Relaxed point defects in Sr4HfO6 (R-3c)

Each is one defect in a periodic cell, named by the atoms that it adds and removes. Nearby atoms may have rearranged, and its site needn't be the most stable one. Unless it was free, the lattice is the bulk crystal's, which may come from another functional.

One interstitial Na atom (Hf16NaO96Sr64, charge +1), relaxed in r2SCAN:
177
Lattice="9.9244 5.7299 8.0803 -9.9244 5.7299 8.0803 0 -11.4597 8.0803" pbc="T T T"
Hf -0.004 -0.001 0.02
Na 1.096 -1.918 3.039
Sr -0.194 0.347 3.03
Hf -0.015 -5.708 4.047
O -1.041 -1.284 4.745
O 1.617 -0.286 4.736
O -0.658 1.662 4.932
Sr -3.23 0.214 5.06
Sr 1.778 2.699 5.076
O -3.288 3.13 5.247
O -1.013 -4.35 5.308
O 4.281 1.312 5.271
Sr 1.383 -3.012 5.408
Hf -0.004 -0.002 6.04
O -4.33 -1.288 6.848
O 3.266 -3.108 6.904
O 1.027 4.393 6.861
Sr -0.041 -5.765 7.094
Sr -1.821 -2.634 7.105
Sr 3.195 -0.183 7.091
Sr -4.918 2.884 7.05
Sr -1.417 2.886 7.071
Sr 4.946 2.89 7.072
O 0.621 -1.58 7.287
O -1.69 0.209 7.267
O 1.073 1.314 7.267
Hf 4.972 -2.85 8.099
Sr -8.019 3.021 8.742
O -5.994 1.527 8.831
O -5.648 4.435 8.838
O -1.076 -7.047 8.894
O 1.674 -5.956 8.886
O -0.641 -4.135 8.881
O 3.916 1.535 8.87
O -3.288 2.649 8.887
O 6.644 2.669 8.877
O 4.301 4.458 8.876
Sr 1.429 -8.558 9.08
Sr -3.211 -5.492 9.087
Sr -3.569 0.015 9.091
Sr -0.016 0.008 9.087
Sr 6.371 0.023 9.098
Sr 1.759 3.083 9.094
Sr -3.197 5.542 9.085
Sr 6.691 5.539 9.068
O -1.124 -10.068 9.209
Sr 1.783 -3.06 9.164
O 4.322 -4.422 9.326
O -3.294 -2.623 9.303
O -6.016 -1.498 9.304
O 3.922 -1.501 9.318
O -0.659 4.168 9.305
O 1.669 5.975 9.31
O 9.366 4.187 9.413
O -8.292 5.999 9.385
Hf -0.005 -5.709 10.109
Hf -4.981 2.885 10.097
Hf 4.943 2.882 10.099
O 3.272 -8.786 10.893
O -4.318 -7.009 10.888
O 1.025 -1.336 10.897
O -1.704 -0.208 10.895
O 8.235 -0.184 10.908
O -9.272 1.601 10.917
O 0.631 1.583 10.889
O -3.946 7.258 10.899
O 6.006 7.272 10.899
Sr -1.865 -8.238 11.11
Sr 3.194 -5.92 11.12
Sr -4.978 -2.839 11.112
Sr -1.436 -2.846 11.121
Sr 4.968 -2.845 11.122
Sr 3.176 0.221 11.115
Sr -6.768 0.257 11.111
Sr -1.79 2.667 11.105
Sr 8.09 2.684 11.121
Sr -0.023 5.736 11.103
Sr 3.527 5.734 11.103
Sr -6.373 5.792 11.099
O 0.605 -7.309 11.326
O -1.698 -5.486 11.332
O 1.044 -4.383 11.337
O -4.354 1.311 11.322
O 5.594 1.309 11.323
O -6.687 3.108 11.3
O 3.26 3.106 11.318
O -3.96 4.228 11.316
O 5.976 4.226 11.332
Hf 4.953 -8.574 12.125
Hf -0.015 0.013 12.12
O -6.016 -4.184 12.918
O 3.901 -4.184 12.914
O -3.289 -3.082 12.917
O 6.64 -3.096 12.922
O -5.611 -1.266 12.922
O 4.325 -1.266 12.92
O -1.076 4.399 12.911
O 1.664 5.49 12.9
O -0.652 7.317 12.91
Sr -3.568 -5.697 13.138
Sr -0.015 -5.717 13.138
Sr 6.372 -5.717 13.131
Sr -8.155 -2.637 13.132
Sr 1.759 -2.64 13.143
Sr -3.2 -0.178 13.136
Sr 6.718 -0.194 13.14
Sr -5.002 2.885 13.129
Sr 1.401 2.866 13.123
Sr 4.935 2.867 13.13
Sr -3.211 5.95 13.128
Sr 1.753 8.385 13.064
O -6.019 -7.235 13.344
O 3.915 -7.224 13.348
O -0.659 -1.557 13.347
O 9.258 -1.556 13.339
O 1.673 0.237 13.344
O -1.044 1.364 13.346
O 4.306 7.038 13.341
O -8.253 0.215 13.391
O -3.29 8.82 13.353
Hf 4.95 -2.851 14.14
Hf -4.963 -2.838 14.139
Hf -0.022 5.726 14.125
O -1.699 -5.939 14.937
O 0.637 -4.145 14.937
O -3.936 1.543 14.936
O 5.986 1.532 14.938
O 3.258 2.655 14.934
O -4.34 4.452 14.935
O 1.043 10.121 14.936
O 8.243 -6 14.954
O -9.262 -4.17 14.95
Sr -6.738 -5.474 15.119
Sr -1.777 -3.051 15.15
Sr 8.129 -3.064 15.15
Sr 3.186 5.511 15.118
Sr -1.442 8.597 15.129
Sr 3.172 -5.502 15.151
Sr -6.368 -0.006 15.184
Sr -0.01 0.015 15.152
Sr 3.527 0.011 15.152
Sr -1.782 3.079 15.15
O 1.063 7.066 15.321
O -4.337 -4.426 15.366
O 5.588 -4.434 15.362
O -6.648 -2.615 15.372
O 3.268 -2.615 15.366
O -3.922 -1.504 15.367
O 6.002 -1.51 15.364
O 0.613 4.169 15.366
O -1.69 5.992 15.369
Hf -0.013 -5.713 16.164
Hf 4.934 2.878 16.165
O -1.057 -1.325 16.959
O 1.674 -0.226 16.958
O -0.649 1.59 16.959
Sr -4.955 -2.843 17.173
Sr 1.403 -2.846 17.163
Sr 4.953 -2.849 17.164
Sr -3.185 0.218 17.182
Sr 1.751 2.678 17.169
Sr -0.003 5.765 17.173
O -1.06 -4.372 17.386
O 4.298 1.312 17.39
O -3.274 3.115 17.392
Hf -0.007 0.014 18.182
O 3.266 -3.079 18.965
O -4.312 -1.279 18.985
O 1.026 4.411 18.984
Sr -1.784 -2.642 19.187
Sr 3.179 -0.181 19.181
Sr -1.418 2.878 19.197
O 0.624 -1.567 19.404
O -1.688 0.256 19.413
O 1.041 1.358 19.406
Hf 4.94 -2.85 20.195
Sr -0.004 0.012 21.213

One interstitial Cu atom (CuHf6O36Sr24, charge +3), loosely relaxed in r2SCAN:
67
Lattice="4.9622 -8.5948 0 -4.9622 -8.5948 0 0 0 -12.1205" pbc="T T T"
O -1.051 -12.742 -11.299
Sr -3.103 -11.118 -11.327
O -0.647 -9.865 -11.339
Sr 1.422 -14.263 -11.183
O 1.676 -11.65 -11.242
Sr 1.74 -8.699 -11.144
Sr 0.049 -5.516 -11.124
O 3.86 -7.199 -10.97
O -3.279 -8.241 -10.948
O -0.59 -1.546 -10.934
Hf 0.024 -11.417 -10.108
O 0.998 -6.906 -9.356
O -1.647 -5.666 -9.352
Sr -1.357 -8.474 -9.264
Sr -0.024 -17.015 -9.229
Sr 3.206 -11.63 -9.154
Sr 3.149 -5.474 -9.109
O -1.878 -11.042 -8.973
O 0.8 -3.852 -9.035
O 0.452 -12.947 -8.783
O 1.014 -10.06 -8.83
Cu -3.594 -10.74 -8.351
Hf -0.071 -5.726 -8.025
O -3.115 -9.134 -7.501
O -0.312 -1.695 -7.549
O -0.655 -15.764 -7.327
Sr -0.232 -11.314 -7.05
Sr 1.668 -8.326 -7.053
Sr -3.283 -5.759 -7.069
O -0.741 -7.347 -7.016
O 1.615 -5.702 -6.736
O -1.093 -4.484 -6.704
Hf -4.88 -8.655 -6.115
Sr 1.067 -3.387 -6.059
O 0.99 -12.744 -5.316
O 0.542 -9.844 -5.212
O -1.725 -11.782 -5.141
O 3.33 -8.637 -5.066
Sr -1.433 -14.391 -5.009
O -3.884 -7.279 -5.025
Sr -0.173 -6.071 -5.005
Sr 3.058 -11.298 -4.94
Sr -1.826 -8.915 -4.932
O 0.789 -1.457 -4.724
Hf -0.021 -11.505 -4.005
O -0.51 -4.181 -3.415
O 1.662 -6.14 -3.283
Sr 4.906 -8.516 -3.073
O -1.141 -7.108 -3.119
Sr 1.761 -14.107 -2.975
Sr -3.146 -11.609 -2.873
Sr 1.35 -8.648 -2.946
O -0.64 -13.062 -2.788
O 1.717 -11.303 -2.825
O -1.003 -10.132 -2.751
Hf 0.015 -5.705 -2.039
O 0.626 -15.559 -1.261
O -3.933 -9.856 -1.279
O 3.252 -8.808 -1.255
Sr 0.054 -11.476 -0.996
Sr -1.762 -8.334 -1.001
Sr 3.178 -5.92 -1.021
Sr -1.395 -2.809 -1.021
O 1.071 -4.318 -0.87
O -1.667 -5.359 -0.828
O 0.616 -7.202 -0.725
Hf -0.023 -17.128 -0.062

One interstitial Cu atom (CuHf6O36Sr24, charge -1), loosely relaxed in r2SCAN:
67
Lattice="4.9622 -8.5948 0 -4.9622 -8.5948 0 0 0 -12.1205" pbc="T T T"
Sr -2.989 -11.174 -11.554
O -0.975 -12.802 -11.396
O 1.734 -11.702 -11.352
O -0.656 -9.922 -11.309
Sr 1.438 -14.311 -11.126
Sr 1.781 -8.814 -11.092
Sr 0.016 -5.795 -11.122
O 4.115 -10.038 -11.043
O -3.287 -8.245 -11.031
O 3.885 -7.19 -10.944
Hf 0.085 -11.519 -10.091
O 0.789 -4.42 -9.364
O 1.056 -7.186 -9.275
O -1.658 -6.041 -9.307
Sr -1.775 -14.112 -9.089
Sr -1.563 -8.717 -9.1
Sr -4.946 -8.618 -9.094
Sr -1.606 -2.999 -9.082
Cu 1.419 -2.501 -9.106
O 0.72 -13.112 -8.908
O 1.11 -10.188 -8.872
O -1.524 -11.456 -8.816
Hf 0.008 -5.834 -8.091
O -0.675 -15.556 -7.239
O 3.823 -9.865 -7.158
Sr 0.049 -11.503 -7.057
O -3.286 -8.598 -7.142
Sr 1.749 -8.398 -7.056
Sr -3.186 -5.948 -7.091
O -0.997 -4.389 -6.876
O -0.656 -7.346 -6.825
O 1.656 -5.555 -6.788
Sr 1.268 -2.988 -6.639
Hf -0.04 -17.108 -6.053
O 0.613 -9.868 -5.254
O 1.071 -12.762 -5.225
O -1.685 -11.69 -5.222
Sr -1.811 -8.777 -5.051
Sr -0.06 -5.773 -5.051
Sr -1.432 -14.326 -5.022
Sr 3.151 -11.194 -5.009
O 3.23 -8.305 -4.783
O -3.989 -7.164 -4.766
O 0.64 -1.519 -4.777
Hf -0.01 -11.425 -4.024
O 1.655 -5.928 -3.268
O -0.642 -4.128 -3.277
O -1.094 -7.052 -3.241
Sr -0.031 -17.132 -3.034
Sr 1.739 -14.083 -3.034
Sr 1.406 -8.546 -3.03
Sr 1.759 -3.048 -3.035
O -0.651 -12.99 -2.794
O 1.697 -11.175 -2.822
O -1.061 -10.104 -2.78
Hf -0.019 -5.701 -2.039
O 0.618 -15.54 -1.28
O -3.967 -9.901 -1.289
O 3.239 -8.714 -1.302
Sr 0.078 -11.427 -1.009
Sr -1.791 -8.316 -1.05
Sr 3.204 -5.918 -1.042
Sr -1.41 -2.812 -1.013
O 0.599 -7.306 -0.839
O -1.68 -5.461 -0.808
O 1.045 -4.383 -0.839
Hf 4.91 -8.517 -0.009

One interstitial Cu atom (CuHf6O36Sr24, atomic moments summing to 0.4 μB), loosely relaxed in r2SCAN:
67
Lattice="4.9622 -8.5948 0 -4.9622 -8.5948 0 0 0 -12.1205" pbc="T T T"
Sr -2.843 -11.134 -11.478
O -0.959 -12.796 -11.363
O 1.696 -11.634 -11.255
O -0.629 -9.882 -11.35
Sr 1.482 -14.261 -11.085
Sr 1.784 -8.784 -11.094
Sr 0.018 -5.695 -11.09
O -3.259 -8.313 -10.923
O 3.929 -7.203 -10.892
O -0.734 -1.451 -10.937
Hf 0.002 -11.447 -10.082
Cu 0.012 -2.849 -10.077
O 1.037 -7.099 -9.272
O -1.697 -5.984 -9.243
O 0.749 -4.257 -9.228
Sr -1.475 -8.632 -9.081
Sr 4.95 -8.607 -9.074
Sr 3.184 -5.515 -9.069
O -1.689 -11.257 -8.909
O 0.636 -13.012 -8.816
O 0.966 -10.099 -8.803
Sr 2.851 -11.757 -8.693
Hf -0.023 -5.816 -8.037
O -0.64 -15.601 -7.26
O 3.825 -9.911 -7.195
O -3.297 -8.824 -7.242
Sr 1.341 -2.854 -7.121
Sr -0.142 -11.441 -7.032
Sr 1.745 -8.392 -7.009
Sr -3.231 -5.987 -6.996
O -0.675 -7.332 -6.814
O 1.674 -5.545 -6.824
O -1.034 -4.404 -6.812
Hf 4.931 -8.593 -6.042
O 1.029 -12.769 -5.288
O -1.721 -11.677 -5.205
O 0.6 -9.865 -5.247
Sr -1.423 -14.324 -5.029
Sr 3.201 -11.242 -4.973
Sr -1.794 -8.797 -5.022
Sr 0.008 -5.733 -5.021
O 3.262 -8.334 -4.794
O -3.93 -7.231 -4.814
O 0.625 -1.56 -4.812
Hf 0.002 -11.447 -4.022
O 1.704 -5.968 -3.252
O -1.03 -7.067 -3.231
O -0.619 -4.144 -3.235
Sr 1.764 -3.057 -3.072
Sr -0.005 -17.16 -3.025
Sr 1.427 -8.572 -3.017
Sr -3.165 -5.5 -3.025
O -0.596 -13.03 -2.798
O 1.726 -11.218 -2.839
O -1.025 -10.125 -2.757
Hf 0.036 -5.706 -2.005
O 0.678 -15.56 -1.231
O -3.921 -9.892 -1.235
O 3.292 -8.758 -1.22
Sr 0.148 -11.454 -1.015
Sr -1.727 -8.311 -1.049
Sr 3.222 -5.907 -1.037
Sr -1.335 -2.848 -0.927
O 0.645 -7.292 -0.787
O -1.661 -5.474 -0.804
O 1.141 -4.388 -0.849
Hf 0.028 -17.078 -0.007

One interstitial Cu atom (CuHf6O36Sr24, charge +2, atomic moments summing to 1 μB), loosely relaxed in r2SCAN:
67
Lattice="4.9622 -8.5948 0 -4.9622 -8.5948 0 0 0 -12.1205" pbc="T T T"
O -0.634 -9.859 -11.354
O -1.042 -12.747 -11.318
O 1.687 -11.651 -11.266
Sr -3.107 -11.136 -11.302
Sr 1.416 -14.26 -11.159
Sr 1.738 -8.714 -11.138
Sr 0.036 -5.54 -11.11
O 3.862 -7.197 -10.965
O -3.286 -8.249 -10.935
O -0.588 -1.544 -10.921
Hf 0.018 -11.411 -10.102
O 1.01 -6.949 -9.353
O -1.666 -5.738 -9.336
Sr -0.045 -17.015 -9.189
Sr -1.387 -8.487 -9.211
Sr 3.136 -5.449 -9.105
O 0.753 -3.94 -9.079
Sr -1.751 -3.037 -9.127
O -1.808 -11.061 -8.983
O 0.484 -12.975 -8.81
O 1.041 -10.078 -8.835
Cu -3.608 -10.721 -8.382
Hf -0.049 -5.726 -8.047
O -3.174 -9.011 -7.451
O -0.478 -1.627 -7.479
O -0.687 -15.723 -7.299
Sr -0.207 -11.346 -7.064
Sr 1.698 -8.34 -7.064
Sr -3.266 -5.811 -7.076
O -0.689 -7.359 -6.988
O 1.63 -5.673 -6.747
O -1.087 -4.499 -6.711
Hf -4.9 -8.651 -6.122
Sr 1.075 -3.337 -6.141
O 0.994 -12.754 -5.322
O -1.727 -11.776 -5.155
O 0.554 -9.859 -5.234
Sr -1.428 -14.394 -5.024
Sr 3.07 -11.285 -4.974
Sr -1.827 -8.891 -5
O 3.312 -8.598 -5.005
O -3.901 -7.261 -4.982
Sr -0.137 -6.042 -5.011
O 0.779 -1.461 -4.72
Hf -0.021 -11.496 -4.018
O -0.522 -4.177 -3.398
O 1.671 -6.12 -3.271
Sr 4.918 -8.521 -3.064
O -1.128 -7.102 -3.136
Sr 1.761 -14.113 -2.993
Sr 1.368 -8.639 -2.976
Sr -3.156 -11.609 -2.89
O -0.636 -13.058 -2.798
O 1.719 -11.295 -2.839
O -1.004 -10.13 -2.766
Hf 0.012 -5.707 -2.036
O 0.628 -15.561 -1.253
O -3.92 -9.861 -1.263
O 3.256 -8.815 -1.248
Sr 0.059 -11.471 -1.002
Sr -1.756 -8.338 -1.004
Sr 3.185 -5.919 -1.021
Sr -1.399 -2.813 -1.011
O 1.067 -4.323 -0.858
O -1.668 -5.374 -0.823
O 0.623 -7.209 -0.732
Hf -0.016 -17.132 -0.045

One interstitial Cu atom (CuHf16O96Sr64, charge +1), relaxed in r2SCAN:
177
Lattice="9.9244 5.7299 8.0803 -9.9244 5.7299 8.0803 0 -11.4597 8.0803" pbc="T T T"
Cu 0.005 -2.866 2.026
Sr 0.007 0.008 3.03
O -1.098 -1.352 4.836
O 1.68 -0.272 4.832
O -0.612 1.563 4.826
Sr 1.782 2.648 5.049
Sr 1.427 -2.87 5.072
Sr -3.21 0.195 5.061
O -3.217 3.099 5.209
O -1.048 -4.403 5.301
O 4.313 1.283 5.261
Hf -0.012 -0.019 6.054
O 3.28 -3.085 6.846
O -4.344 -1.311 6.847
O 1.032 4.372 6.858
Sr -4.778 2.861 7.041
Sr 0.003 -5.736 7.1
Sr -1.784 -2.661 7.123
Sr 3.18 -0.212 7.069
Sr -1.341 2.866 7.061
Sr 4.962 2.854 7.068
O 0.623 -1.595 7.281
O -1.695 0.229 7.275
O 1.026 1.326 7.277
Hf 4.964 -2.857 8.082
Sr -7.719 3.181 8.687
O -5.876 1.514 8.811
O -5.523 4.423 8.816
O -1.052 -7.068 8.887
O 1.69 -5.976 8.886
O -0.63 -4.152 8.887
O 3.884 1.519 8.873
O -3.184 2.626 8.903
O 6.599 2.64 8.933
O 4.303 4.443 8.87
Sr 1.438 -8.573 9.106
Sr -3.193 -5.526 9.103
Sr 1.778 -3.078 9.098
Sr -3.544 -0.01 9.087
Sr -0.014 -0.014 9.089
Sr 6.373 0.025 9.09
Sr 1.734 3.064 9.09
Sr -3.158 5.541 9.091
Sr 6.732 5.497 9.094
O -0.997 -10.108 9.291
O 4.319 -4.435 9.301
O -3.279 -2.648 9.292
O -6.003 -1.513 9.316
O 3.917 -1.517 9.303
O -0.624 4.172 9.314
O 9.16 4.224 9.258
O -8.22 5.9 9.273
O 1.695 5.974 9.298
Hf 0.001 -5.728 10.115
Hf -4.871 2.855 10.106
Hf 4.873 2.874 10.092
O 3.28 -8.836 10.886
O -4.314 -7.016 10.882
O 1.029 -1.36 10.892
O -1.692 -0.245 10.9
O 8.224 -0.169 10.925
O -9.148 1.5 10.944
O 0.627 1.556 10.883
O -3.914 7.247 10.895
O 6.005 7.242 10.881
Sr -1.756 -8.395 11.109
Sr 3.193 -5.937 11.113
Sr -4.952 -2.857 11.109
Sr -1.41 -2.868 11.118
Sr 4.948 -2.868 11.109
Sr -6.729 0.232 11.104
Sr 3.16 0.188 11.107
Sr -1.732 2.665 11.107
Sr -6.37 5.705 11.107
Sr 0.017 5.742 11.109
Sr 3.546 5.74 11.112
O 0.645 -7.309 11.329
O -1.68 -5.49 11.334
O 1.053 -4.395 11.333
O -4.301 1.286 11.328
O -6.595 3.09 11.266
O 3.187 3.104 11.295
O -3.881 4.211 11.325
O 5.525 1.306 11.381
O 5.878 4.215 11.387
Sr 7.72 2.549 11.51
Hf -4.945 -8.586 12.11
Hf -0.004 -0.012 12.116
Hf -4.961 8.587 12.116
Hf 9.887 -0.069 12.169
O -6.001 -4.193 12.913
O 3.909 -4.22 12.916
O -3.266 -3.093 12.91
O 6.633 -3.1 12.916
O -5.592 -1.273 12.91
O 4.309 -1.308 12.924
O -1.024 4.403 12.922
O 1.697 5.5 12.924
O -0.62 7.323 12.917
Sr -3.528 -5.718 13.121
Sr 0.007 -5.737 13.139
Sr 6.374 -5.736 13.125
Sr -8.122 -2.658 13.119
Sr 1.767 -2.664 13.131
Sr -3.178 -0.191 13.129
Sr -4.957 2.875 13.13
Sr 1.344 2.863 13.136
Sr -3.177 5.942 13.129
Sr 1.787 8.39 13.075
Sr 6.669 -0.268 13.198
Sr 4.78 2.867 13.157
O 3.925 -7.262 13.346
O 1.685 0.231 13.336
O -1.029 1.358 13.34
O -5.957 -7.251 13.375
O -0.645 -1.573 13.352
O 9.255 -1.595 13.363
O -8.256 0.198 13.355
O 4.346 7.041 13.351
O -3.277 8.815 13.351
Hf 4.939 -2.895 14.144
Hf -4.936 -2.836 14.135
Hf 0.015 5.748 14.144
O -1.682 -5.961 14.943
O 8.259 -5.932 14.926
O 0.648 -4.157 14.926
O -9.253 -4.137 14.916
O -3.922 1.531 14.933
O 5.961 1.521 14.903
O -4.31 4.446 14.937
O 1.052 10.133 14.897
O 3.22 2.631 14.989
Sr -6.665 -5.462 15.081
Sr 3.18 -5.539 15.148
Sr -1.764 -3.067 15.147
Sr -0.004 0.006 15.14
Sr -1.78 3.081 15.15
Sr 3.213 5.535 15.136
Sr -1.423 8.599 15.128
Sr 8.125 -3.073 15.159
Sr -6.372 0.005 15.153
Sr 3.532 -0.012 15.158
O 5.596 -4.458 15.368
O -4.305 -4.424 15.354
O -6.63 -2.631 15.362
O 3.27 -2.637 15.368
O -3.906 -1.51 15.362
O 6.004 -1.538 15.365
O 0.615 4.166 15.373
O -1.676 6.001 15.367
O 1.1 7.082 15.362
Hf -9.884 -5.662 16.111
Hf 0.007 -5.718 16.162
Hf 4.948 2.856 16.168
O -1.051 -1.336 16.946
O 1.683 -0.241 16.945
O -0.641 1.579 16.95
Sr -4.944 -2.864 17.168
Sr 1.413 -2.864 17.16
Sr 4.955 -2.874 17.168
Sr -3.189 0.207 17.165
Sr 1.759 2.664 17.171
Sr -0.002 5.721 17.169
O -1.026 -4.371 17.387
O 4.317 1.285 17.396
O -3.278 3.106 17.392
Hf 0.001 -0.004 18.164
O 3.281 -3.083 18.986
O -4.315 -1.297 18.976
O 0.998 4.375 18.988
Sr -1.774 -2.653 19.18
Sr 3.197 -0.204 19.176
Sr -1.434 2.842 19.172
O 0.634 -1.579 19.391
O -1.687 0.245 19.393
O 1.055 1.336 19.392
Sr -0.001 0.005 21.178

One interstitial C atom (CHf6O36Sr24, charge +2), loosely relaxed in r2SCAN:
67
Lattice="4.9622 -8.5948 0 -4.9622 -8.5948 0 0 0 -12.1205" pbc="T T T"
Sr -3.062 -11.064 -11.638
O -1.017 -12.82 -11.326
O 1.698 -11.614 -11.278
O -0.744 -9.955 -11.295
Sr 1.486 -14.343 -11.149
Sr 1.748 -8.738 -11.14
Sr 0.099 -5.569 -11.122
O -3.24 -8.291 -10.963
O -0.559 -1.654 -11.038
O 3.895 -7.353 -10.831
Hf 0.077 -11.516 -10.174
O 1.013 -7.015 -9.344
O -1.56 -5.694 -9.349
O 1.033 -3.98 -9.275
Sr -1.401 -8.581 -9.165
C -3.24 -11.455 -9.138
Sr -4.793 -8.874 -9.108
Sr 3.305 -5.724 -9.081
Sr 3.168 -11.682 -9.024
O 0.648 -12.974 -8.841
O -1.989 -11.642 -8.782
O 0.743 -10.083 -8.83
Hf 0.013 -5.823 -8.001
O -0.526 -15.652 -7.368
O 3.856 -9.944 -7.254
O -3.239 -8.971 -7.172
Sr -0.148 -11.472 -7.041
Sr 1.757 -8.454 -7.032
Sr -3.229 -5.891 -7.038
O -0.719 -7.287 -6.911
O -0.936 -4.348 -6.869
O 1.686 -5.565 -6.832
Sr 1.213 -2.914 -6.577
Hf -0.017 -17.144 -6.075
O 1.015 -12.749 -5.303
O 0.566 -9.863 -5.278
O -1.753 -11.692 -5.179
Sr -1.439 -14.322 -5.016
Sr 3.125 -11.201 -4.999
Sr -1.822 -8.796 -5.015
Sr -0.035 -5.786 -5.01
O 3.23 -8.315 -4.889
O -3.942 -7.198 -4.864
O 0.564 -1.516 -4.731
Hf -0.027 -11.438 -4.028
O -0.659 -4.161 -3.29
O -1.068 -7.06 -3.211
O 1.67 -5.978 -3.249
Sr -0.074 -17.056 -3.044
Sr 1.763 -14.072 -3.033
Sr 1.381 -8.562 -3.028
Sr 1.732 -3.014 -3.04
O -0.623 -13.029 -2.812
O 1.684 -11.199 -2.839
O -1.035 -10.11 -2.767
Hf -0.005 -5.692 -2.025
O -3.944 -9.824 -1.358
O 0.62 -15.53 -1.196
O 3.235 -8.752 -1.217
Sr -1.778 -8.288 -1.059
Sr 3.195 -5.909 -1.051
Sr -1.404 -2.808 -1.061
Sr 0.052 -11.459 -1.045
O 1.081 -4.32 -0.887
O -1.657 -5.412 -0.77
O 0.612 -7.237 -0.736
Hf 4.926 -8.536 -0.012

One interstitial C atom (CHf6O36Sr24, charge +4), loosely relaxed in r2SCAN:
67
Lattice="4.9622 -8.5948 0 -4.9622 -8.5948 0 0 0 -12.1205" pbc="T T T"
Sr -2.761 -11.026 -11.823
O -0.593 -9.915 -11.371
O -0.929 -12.777 -11.316
O 1.887 -11.546 -11.176
Sr 1.694 -8.627 -11.19
Sr 1.562 -14.271 -11.109
Sr 0.034 -5.487 -11.118
O -3.241 -8.325 -11.035
O 3.917 -7.53 -10.748
Hf 0.194 -11.443 -10.211
O 0.138 -2.541 -10.216
C 1.122 -3.01 -9.495
O 0.965 -7.016 -9.375
O -1.625 -5.73 -9.293
O -2.821 -10.883 -9.181
Sr -1.386 -8.532 -9.178
Sr -4.74 -8.79 -9.078
Sr 3.303 -5.77 -9.089
O 1.097 -4.251 -9.139
O 0.534 -12.921 -8.823
O 0.635 -10.07 -8.779
Sr 3 -11.768 -8.739
Hf 0.001 -5.876 -7.976
O -0.516 -15.666 -7.382
O 3.884 -9.956 -7.288
O -3.24 -8.929 -7.154
Sr -0.261 -11.45 -7.036
Sr 1.742 -8.455 -7.011
Sr -3.247 -5.936 -6.998
O -0.727 -7.325 -6.875
O 1.702 -5.647 -6.824
O -0.905 -4.361 -6.843
Sr 1.242 -2.91 -6.654
Hf 4.936 -8.572 -6.077
O 0.989 -12.723 -5.356
O 0.521 -9.851 -5.272
O -1.78 -11.7 -5.169
Sr -1.428 -14.334 -5.027
Sr 3.138 -11.223 -5.018
Sr -1.829 -8.781 -5.023
Sr 0.003 -5.789 -5.009
O 3.217 -8.345 -4.887
O -3.979 -7.202 -4.844
O 0.563 -1.532 -4.754
Hf -0.027 -11.434 -4.043
O -0.645 -4.14 -3.292
O -1.037 -7.061 -3.203
O 1.696 -5.955 -3.223
Sr 1.782 -14.069 -3.106
Sr 1.379 -8.556 -3.069
Sr 4.849 -8.501 -3.085
Sr 1.74 -3.019 -3.091
O 1.735 -11.178 -2.902
O -0.578 -13.024 -2.811
O -1.032 -10.159 -2.686
Hf 0.002 -5.668 -2.032
O -4.091 -9.852 -1.273
O 0.591 -15.437 -1.221
Sr -1.322 -2.798 -1.187
Sr 0.244 -11.492 -1.074
O 3.251 -8.805 -1.107
Sr -1.654 -8.275 -1.091
Sr 3.16 -5.809 -1.115
O 1.098 -4.287 -0.887
O -1.679 -5.363 -0.798
O 0.603 -7.18 -0.728
Hf 0.058 -16.933 -0.124

One interstitial C atom (CHf6O36Sr24, charge -2), loosely relaxed in r2SCAN:
67
Lattice="4.9622 -8.5948 0 -4.9622 -8.5948 0 0 0 -12.1205" pbc="T T T"
O -0.989 -12.83 -11.364
O 1.695 -11.554 -11.436
O -0.671 -9.868 -11.351
Sr 1.421 -14.341 -11.09
Sr -3.181 -11.268 -11.11
Sr 1.774 -8.821 -11.127
Sr -0.011 -5.763 -11.088
O 3.903 -7.292 -10.965
O -3.277 -8.378 -10.911
O -0.622 -1.615 -10.934
Hf 0.044 -11.44 -10.128
O 1.005 -7.098 -9.309
O -1.689 -6.028 -9.329
O 0.647 -4.19 -9.303
Sr 3.134 -5.53 -9.19
O 0.935 -12.91 -9.066
Sr -1.77 -3.08 -9.087
Sr 0.022 -0.057 -9.092
Sr -1.419 -8.646 -9.046
O -1.653 -11.313 -8.927
O 1.01 -10.089 -8.888
Hf -0.031 -5.766 -8.062
C -0.641 -15.495 -7.285
O 3.898 -9.957 -7.288
O -3.245 -9.033 -7.279
O -0.636 -14.043 -7.158
Sr -0.008 -11.718 -7.089
Sr 1.747 -8.408 -7.08
Sr -3.2 -5.936 -7.059
Sr 1.415 -2.924 -7.025
O -0.747 -7.323 -6.857
O -1.053 -4.372 -6.885
O 1.523 -5.604 -6.752
Hf -0.016 -17.158 -6.102
O 0.627 -9.932 -5.281
O -1.665 -11.73 -5.225
O 1.213 -12.776 -5.129
Sr -1.803 -8.901 -5.088
Sr -1.5 -14.412 -5.012
Sr 3.21 -11.2 -5.038
Sr -0.135 -5.751 -5.03
O -3.843 -7.33 -4.791
O 0.689 -1.652 -4.797
O 3.292 -8.515 -4.727
Hf 0.032 -11.485 -4.054
O -1.064 -7.092 -3.187
O 1.631 -5.977 -3.233
O -0.663 -4.168 -3.192
Sr -4.905 -8.666 -3.055
Sr 1.416 -8.619 -3.033
Sr -3.206 -5.557 -3.022
Sr 1.79 -3.118 -3.05
O -0.631 -13.063 -2.793
O 1.675 -11.176 -2.763
O -1.054 -10.134 -2.82
Hf -0.008 -5.746 -1.995
O 3.299 -8.839 -1.255
O 0.672 -15.651 -1.242
O -3.886 -9.982 -1.217
Sr -0.029 -11.448 -1.027
Sr -1.775 -8.406 -1.015
Sr 3.218 -5.971 -1.025
Sr -1.435 -2.859 -1.021
O 0.648 -7.326 -0.776
O -1.689 -5.504 -0.754
O 1.075 -4.431 -0.764
Hf 0.008 -0.024 -0.015
